Relaxed structures: β-Al0.25In0.25Ga1.5O3/β-AlIn0.5Ga0.5O3 on β-AlIn0.5Ga0.5O3(001)

Each layer is strained to the substrate's lattice, and an alloy is one ordered cell. In a superlattice, the layers' middles were held while the interfaces relaxed.

Bulk beta-Al0.25In0.25Ga1.5O3, strained in its (001) plane (Al0.25In0.25Ga1.5O3), relaxed in r2SCAN:
{"group": "Pm", "cell": {"a": 5.845, "b": 3.068, "c": 12.395, "beta": 103.35}, "sites": [["Al", "1b", 0.3173, 0.5, 0.1582], ["Ga", "1a", 0.2194, 0, 0.9209], ["Ga", "1a", 0.6736, 0, 0.3346], ["Ga", "1a", 0.804, 0, 0.0959], ["Ga", "1b", 0.1911, 0.5, 0.3958], ["Ga", "1b", 0.7036, 0.5, 0.8513], ["Ga", "1b", 0.7829, 0.5, 0.5814], ["In", "1a", 0.316, 0, 0.6583], ["O", "1a", 0.1212, 0, 0.163], ["O", "1a", 0.2406, 0, 0.48], ["O", "1a", 0.4529, 0, 0.8397], ["O", "1a", 0.5566, 0, 0.1704], ["O", "1a", 0.7274, 0, 0.4962], ["O", "1a", 0.9058, 0, 0.8486], ["O", "1b", 0.0806, 0.5, 0.6642], ["O", "1b", 0.265, 0.5, 0.0055], ["O", "1b", 0.4263, 0.5, 0.3164], ["O", "1b", 0.585, 0.5, 0.6793], ["O", "1b", 0.7542, 0.5, 0.0116], ["O", "1b", 0.8766, 0.5, 0.3286]]}

A superlattice of the two layers (13 Al, 19 Ga, 8 In and 60 O atoms), relaxed in r2SCAN:
100
Lattice="12.395 0 0 0 3.068 0 5.8354 0 28.4597" pbc="T T T"
O 8.255 1.534 0.534
O 1.744 0 0.592
Ga 11.093 0 1.201
Ga 4.677 1.534 1.169
O 5.675 0 1.386
O 12.06 1.534 1.513
Al 1.495 1.534 1.729
In 7.766 0 1.844
O 3.312 1.534 2.412
O 9.818 0 2.593
O 1.345 0 3.145
O 7.637 1.534 3.351
Ga 3.201 0 3.823
Ga 9.626 1.534 4.005
O 5.157 0 4.126
O 11.524 1.534 4.316
Ga 6.15 1.534 4.453
Ga 12.499 0 4.572
O 2.89 1.534 4.986
O 9.295 0 5.152
O 6.774 1.534 6.146
O 12.902 0 6.377
Ga 3.297 1.534 6.774
Ga 9.768 0 6.935
O 4.275 0 7.056
O 10.756 1.534 7.194
In 6.383 0 7.484
Al 12.578 1.534 7.492
O 1.996 1.534 8.112
O 8.447 0 8.263
O 12.406 0 8.853
O 6.28 1.534 9.014
Ga 14.282 0 9.518
Ga 8.253 1.534 9.689
O 3.818 0 9.825
O 10.17 1.534 9.977
Ga 4.807 1.534 10.145
Ga 11.14 0 10.248
O 13.957 1.534 10.672
O 7.914 0 10.828
O 5.405 1.534 11.856
O 11.505 0 12.051
Ga 14.405 1.534 12.434
Ga 8.39 0 12.61
O 2.961 0 12.805
O 9.366 1.534 12.826
Al 11.164 1.534 13.145
In 5.096 0 13.216
O 13.023 1.534 13.679
O 7.147 0 14.001
O 10.924 0 14.53
O 5.111 1.534 14.762
In 13.013 0 15.2
Al 6.975 1.534 15.406
O 15.117 0 15.612
O 8.823 1.534 15.627
Al 9.7 0 15.877
Ga 3.687 1.534 15.933
O 6.707 0 16.521
O 12.569 1.534 16.513
O 10.053 0 17.627
O 4.25 1.534 17.638
Ga 13.132 1.534 18.214
Al 7.082 0 18.276
O 14.099 0 18.534
O 7.951 1.534 18.497
Al 9.782 1.534 18.742
In 16.229 0 18.967
O 11.666 1.534 19.336
O 5.905 0 19.657
O 9.587 0 20.173
O 16.221 1.534 20.494
In 11.658 0 20.863
Al 5.71 1.534 21.089
O 13.788 0 21.296
O 7.542 1.534 21.333
Al 8.408 0 21.563
Ga 14.758 1.534 21.629
O 5.441 0 22.208
O 11.271 1.534 22.199
O 8.777 0 23.319
O 15.343 1.534 23.328
Ga 11.856 1.534 23.897
Al 5.81 0 23.963
O 12.829 0 24.211
O 6.676 1.534 24.196
Al 8.512 1.534 24.449
In 14.949 0 24.658
O 10.399 1.534 25.044
O 17.036 0 25.349
O 8.316 0 25.871
O 14.955 1.534 26.17
In 10.385 0 26.584
Al 16.859 1.534 26.748
O 12.521 0 26.965
O 6.293 1.534 27.065
Al 7.172 0 27.296
Ga 13.49 1.534 27.305
O 16.566 0 27.847
O 9.947 1.534 27.909
